Relaxed structures: ZnSe/Hg0.375Zn0.625Se on GaAs(001)

Each layer is strained to the substrate's lattice, and an alloy is one quasirandom cell.

Bulk Hg0.375Zn0.625Se, strained in its (001) plane (Hg0.375Zn0.625Se), relaxed in r2SCAN+rVV10:
{"group": "Pm", "cell": {"a": 7.992, "b": 7.992, "c": 12.163, "beta": 90.0}, "sites": [["Hg", "1a", 0.9853, 0, 0.5649], ["Hg", "1b", 0.508, 0.5, 0.5719], ["Hg", "1b", 0.987, 0.5, 0.5681], ["Hg", "1b", 0.9994, 0.5, 0.0572], ["Hg", "2c", 0.2581, 0.2434, 0.3048], ["Se", "1a", 0.2503, 0, 0.9419], ["Se", "1a", 0.2636, 0, 0.4517], ["Se", "1a", 0.729, 0, 0.4289], ["Se", "1a", 0.7503, 0, 0.938], ["Se", "1b", 0.2494, 0.5, 0.4389], ["Se", "1b", 0.267, 0.5, 0.9304], ["Se", "1b", 0.7347, 0.5, 0.9275], ["Se", "1b", 0.7467, 0.5, 0.4173], ["Se", "2c", 0.5029, 0.2332, 0.6987], ["Se", "2c", 0.5162, 0.2495, 0.1718], ["Se", "2c", 0.9866, 0.2332, 0.1843], ["Se", "2c", 0.999, 0.249, 0.7093], ["Zn", "1a", 0.5035, 0, 0.0558], ["Zn", "1a", 0.5058, 0, 0.5692], ["Zn", "1a", 0.9967, 0, 0.056], ["Zn", "1b", 0.5041, 0.5, 0.057], ["Zn", "2c", 0.2549, 0.2449, 0.8183], ["Zn", "2c", 0.7452, 0.2458, 0.3066], ["Zn", "2c", 0.7467, 0.2454, 0.8188]]}

A superlattice of the two layers (9 Hg, 48 Se and 39 Zn atoms), relaxed in r2SCAN:
96
Lattice="7.9917 0 0 0 7.9917 0 0 0 35.174" pbc="T T T"
Zn 0 7.924 0.638
Zn 0 4.048 0.654
Zn 3.996 4.045 0.687
Zn 3.996 7.918 0.657
Se 1.99 4.022 2.082
Se 6.002 4.022 2.082
Se 1.993 7.949 2.067
Se 5.999 7.949 2.067
Zn 1.995 1.987 3.449
Zn 5.997 1.987 3.449
Zn 1.993 5.989 3.52
Zn 5.999 5.989 3.52
Se 0 1.995 4.873
Se 3.996 1.995 4.87
Se 0 5.992 4.925
Se 3.996 5.992 4.918
Zn 0 0.014 6.305
Zn 3.996 0.012 6.304
Zn 0 3.978 6.308
Zn 3.996 3.98 6.306
Se 1.996 0.006 7.712
Se 5.996 0.006 7.712
Se 1.997 3.994 7.72
Se 5.995 3.994 7.72
Zn 1.992 1.996 9.125
Zn 5.999 1.996 9.125
Zn 1.992 6 9.125
Zn 6 6 9.125
Se 0 1.998 10.54
Se 3.996 1.99 10.52
Se 3.996 6.011 10.53
Se 0 6.002 10.551
Zn 3.996 3.994 11.905
Zn 0 0.013 11.966
Zn 3.996 0.013 11.955
Zn 0 3.992 11.952
Se 2.021 3.984 13.336
Se 5.971 3.984 13.336
Se 2.003 0.02 13.378
Se 5.988 0.02 13.378
Zn 2.022 5.98 14.738
Zn 5.969 5.98 14.738
Zn 2.024 2.021 14.799
Zn 5.967 2.021 14.799
Se 0 5.903 16.083
Se 0 2.109 16.168
Se 3.996 6.002 16.178
Se 3.996 1.998 16.27
Zn 0 4.047 17.648
Zn 3.996 4.038 17.639
Zn 3.996 7.956 17.647
Hg 0 7.974 17.716
Se 2.001 4.135 19.05
Se 5.99 4.135 19.05
Se 2.146 7.881 19.224
Se 5.846 7.881 19.224
Hg 2.052 2.075 20.672
Hg 5.94 2.075 20.672
Zn 2.033 5.953 20.707
Zn 5.959 5.953 20.707
Se 0 5.963 22.053
Se 3.996 5.823 22.194
Se 0 1.986 22.299
Se 3.996 2.104 22.458
Hg 3.996 7.875 23.845
Hg 0 4.043 23.928
Zn 3.996 4.032 23.894
Hg 0 7.888 23.886
Se 2.135 4.017 25.467
Se 5.857 4.017 25.467
Se 2.008 7.987 25.602
Se 5.984 7.987 25.602
Zn 2.045 2.041 26.931
Zn 5.947 2.041 26.931
Zn 2.042 5.965 26.928
Zn 5.95 5.965 26.928
Se 0 5.857 28.236
Se 0 2.145 28.28
Se 3.996 2.004 28.443
Se 3.996 5.991 28.392
Zn 0 4.032 29.832
Zn 3.996 4.025 29.841
Hg 0 7.983 29.787
Zn 3.996 7.963 29.831
Se 1.992 4.124 31.248
Se 6 4.124 31.248
Se 2.107 7.874 31.36
Se 5.885 7.874 31.36
Hg 2.012 2.042 32.838
Hg 5.98 2.042 32.838
Zn 2.015 5.966 32.877
Zn 5.977 5.966 32.877
Se 0 5.98 34.296
Se 3.996 5.963 34.331
Se 0 1.997 34.537
Se 3.996 2 34.574
